Relaxed structures: F-43m CdS(110) on P-3m1 BaMg2Sb2(0001)

4 cells of CdS(110) on 5 of BaMg2Sb2(0001), with [1-10] along [1-100]; the film is strained by +1.8% and −0.2% in the plane and −1.1% along its normal. The learned potential PET-MAD placed the film on the substrate, for up to three pairs of terminations. DFT then relaxed up to 6 Å on each side of the interface, with the rest of the substrate held and the rest of the film rigid, and the same atoms of each slab alone.

The interface (15 Ba, 44 Cd, 30 Mg, 44 S and 30 Sb atoms), relaxed in r2SCAN+rVV10:
163
Lattice="0 8.2721 0 -11.9397 -4.136 0 0 0 60.48" pbc="T T F"
Mg -9.556 -2.755 7.803
Mg -7.168 1.381 7.803
Mg -2.392 1.381 7.803
Mg -4.78 5.517 7.803
Mg -0.004 5.517 7.803
Sb -7.166 -1.378 8.337
Sb -9.554 2.758 8.337
Sb -4.778 2.758 8.337
Sb -0.002 2.758 8.337
Sb -2.39 6.894 8.337
Ba -11.938 -4.133 10.641
Ba -9.55 0.003 10.641
Ba -4.774 0.003 10.641
Ba -7.162 4.139 10.641
Ba -2.387 4.139 10.641
Sb -9.552 -2.757 12.824
Sb -7.164 1.379 12.824
Sb -2.388 1.379 12.824
Sb -4.776 5.515 12.824
Sb 0 5.515 12.824
Mg -7.164 -1.379 13.701
Mg -9.552 2.757 13.701
Mg -4.776 2.757 13.701
Mg 0 2.757 13.701
Mg -2.388 6.893 13.701
Mg -9.552 -2.757 15.719
Mg -7.164 1.379 15.719
Mg -2.388 1.379 15.719
Mg -4.776 5.515 15.719
Mg 0 5.515 15.719
Sb -7.164 -1.379 16.597
Sb -9.552 2.757 16.597
Sb -4.776 2.757 16.597
Sb 0 2.757 16.597
Sb -2.388 6.893 16.597
Ba -9.552 0 18.785
Ba -4.776 0 18.785
Ba 0 0 18.785
Ba -7.164 4.136 18.785
Ba -2.388 4.136 18.785
Sb -9.552 -2.757 20.973
Sb -7.164 1.379 20.973
Sb -2.388 1.379 20.973
Sb -4.776 5.515 20.973
Sb 0 5.515 20.973
Mg -7.164 -1.379 21.85
Mg -9.552 2.757 21.85
Mg -4.776 2.757 21.85
Mg 0 2.757 21.85
Mg -2.388 6.893 21.85
Mg -9.552 -2.757 23.868
Mg -7.164 1.379 23.868
Mg -2.388 1.379 23.868
Mg -4.776 5.515 23.868
Mg 0 5.515 23.868
Sb -7.164 -1.379 24.746
Sb -9.552 2.757 24.746
Sb -4.776 2.757 24.746
Sb 0 2.757 24.746
Sb -2.388 6.893 24.746
Ba -9.55 -0.079 26.869
Ba -0.021 0.06 26.903
Ba -2.408 4.141 26.912
Ba -4.773 -0.024 26.975
Ba -7.123 4.154 26.964
Sb -11.888 1.356 28.782
Sb -7.293 1.322 29.046
Sb -2.592 1.491 29.177
Sb -9.54 -2.728 29.382
Sb -4.473 5.523 29.421
Mg -9.681 2.736 29.62
Mg -1.969 7.084 29.852
Mg -6.876 -1.351 30.027
Mg -0.133 2.922 30.028
Mg -5.167 2.854 30.19
Cd -8.038 1.153 32.039
Cd -2.92 5.169 31.982
Cd -2.503 1.212 32.086
Cd -8.573 5.114 32.053
S -6.708 3.293 32.168
S -1.092 3.326 32.232
S -1.339 7.236 32.209
S -7.056 -1.105 32.408
S -9.862 1.16 33.906
Cd -11.525 3.084 34.037
S -10.049 -3.099 34.094
Cd -11.352 -0.904 34.101
S -4.006 1.144 34.146
Cd -5.376 -0.97 34.285
S -3.991 5.215 34.264
Cd -5.483 3.197 34.354
Cd -8.524 1.089 36.096
Cd -8.496 5.255 36.122
S -7.016 -0.956 36.225
Cd -2.443 1.102 36.159
S -0.93 3.155 36.16
Cd -2.389 5.217 36.217
S -0.966 7.302 36.174
S -7.067 3.163 36.274
S -9.938 -3.042 38.219
Cd -11.416 -0.975 38.22
Cd -5.447 -0.975 38.22
S -9.938 1.094 38.219
S -3.968 1.094 38.219
Cd -11.416 3.162 38.22
Cd -5.447 3.161 38.22
S -3.968 5.23 38.219
S -6.953 -0.974 40.269
Cd -8.431 1.093 40.271
Cd -2.462 1.093 40.271
S -6.953 3.162 40.269
S -0.983 3.162 40.269
Cd -8.431 5.229 40.271
Cd -2.462 5.229 40.271
S -0.983 7.298 40.269
S -9.938 -3.042 42.32
Cd -11.416 -0.975 42.321
Cd -5.447 -0.975 42.321
S -9.938 1.094 42.32
S -3.968 1.094 42.32
Cd -11.416 3.162 42.321
Cd -5.447 3.161 42.321
S -3.968 5.23 42.32
S -6.953 -0.974 44.371
Cd -8.431 1.093 44.372
Cd -2.462 1.093 44.372
S -6.953 3.162 44.371
S -0.983 3.162 44.371
Cd -8.431 5.229 44.372
Cd -2.462 5.229 44.372
S -0.983 7.298 44.371
S -9.938 -3.042 46.421
Cd -11.416 -0.975 46.422
Cd -5.447 -0.975 46.422
S -9.938 1.094 46.421
S -3.968 1.094 46.421
Cd -11.416 3.162 46.422
Cd -5.447 3.161 46.422
S -3.968 5.23 46.421
Cd -8.387 1.107 48.408
Cd -2.417 1.107 48.408
Cd -8.387 5.243 48.408
Cd -2.417 5.243 48.408
S -6.909 -0.96 48.5
S -6.909 3.176 48.5
S -0.94 3.176 48.5
S -0.94 7.312 48.5
S -9.915 -3.015 50.455
S -9.915 1.121 50.455
S -3.946 1.121 50.455
S -3.946 5.257 50.455
Cd -11.385 -0.947 50.624
Cd -5.415 -0.947 50.624
Cd -11.385 3.189 50.624
Cd -5.415 3.189 50.624
Cd -7.994 1.125 52.036
Cd -2.024 1.125 52.036
Cd -7.994 5.261 52.036
Cd -2.024 5.261 52.036
S -6.837 -0.944 52.687
S -6.837 3.192 52.687
S -0.867 3.192 52.687
S -0.867 7.328 52.687

The strained slab of F-43m CdS(110) alone (44 Cd and 44 S atoms), relaxed in r2SCAN+rVV10:
88
Lattice="0 8.2721 0 -11.9397 -4.136 0 0 0 34.56" pbc="T T F"
S -6.837 -0.961 6.913
S -6.837 3.175 6.913
S -0.867 3.175 6.913
S -0.867 7.311 6.913
Cd -7.995 1.108 7.564
Cd -2.025 1.108 7.564
Cd -7.995 5.244 7.565
Cd -2.025 5.244 7.565
Cd -11.386 -0.965 8.977
Cd -5.416 -0.965 8.977
Cd -11.386 3.171 8.977
Cd -5.416 3.171 8.977
S -9.916 -3.033 9.145
S -9.916 1.103 9.145
S -3.946 1.103 9.145
S -3.946 5.239 9.145
S -6.91 -0.977 11.102
S -6.91 3.159 11.102
S -0.94 3.159 11.102
S -0.94 7.295 11.102
Cd -8.387 1.09 11.191
Cd -2.417 1.09 11.191
Cd -8.387 5.226 11.191
Cd -2.417 5.226 11.191
S -9.938 -3.06 13.178
Cd -11.417 -0.992 13.18
Cd -5.447 -0.992 13.18
S -9.938 1.076 13.178
S -3.969 1.076 13.178
Cd -11.417 3.144 13.18
Cd -5.447 3.144 13.18
S -3.969 5.213 13.178
S -6.953 -0.992 15.229
Cd -8.432 1.076 15.23
Cd -2.462 1.076 15.23
S -6.953 3.145 15.229
S -0.984 3.145 15.229
Cd -8.432 5.212 15.23
Cd -2.462 5.212 15.23
S -0.984 7.28 15.229
S -9.938 -3.06 17.279
Cd -11.417 -0.992 17.281
Cd -5.447 -0.992 17.281
S -9.938 1.076 17.279
S -3.969 1.076 17.279
Cd -11.417 3.144 17.281
Cd -5.447 3.144 17.281
S -3.969 5.213 17.279
S -6.953 -0.992 19.33
Cd -8.432 1.076 19.331
Cd -2.462 1.076 19.331
S -6.953 3.145 19.33
S -0.984 3.145 19.33
Cd -8.432 5.212 19.331
Cd -2.462 5.212 19.331
S -0.984 7.28 19.33
S -9.938 -3.06 21.38
Cd -11.417 -0.992 21.382
Cd -5.447 -0.992 21.382
S -9.938 1.076 21.38
S -3.969 1.076 21.38
Cd -11.417 3.144 21.382
Cd -5.447 3.144 21.382
S -3.969 5.213 21.38
Cd -8.388 1.09 23.367
Cd -2.418 1.09 23.367
Cd -8.388 5.226 23.367
Cd -2.418 5.226 23.367
S -6.91 -0.977 23.459
S -6.91 3.159 23.459
S -0.94 3.159 23.459
S -0.94 7.295 23.459
S -9.916 -3.033 25.415
S -9.916 1.103 25.415
S -3.947 1.103 25.415
S -3.947 5.239 25.415
Cd -11.386 -0.965 25.583
Cd -5.416 -0.965 25.583
Cd -11.386 3.171 25.583
Cd -5.416 3.171 25.583
Cd -7.995 1.107 26.995
Cd -2.025 1.107 26.995
Cd -7.995 5.244 26.995
Cd -2.025 5.244 26.995
S -6.837 -0.962 27.646
S -6.837 3.175 27.646
S -0.867 3.175 27.646
S -0.867 7.311 27.646
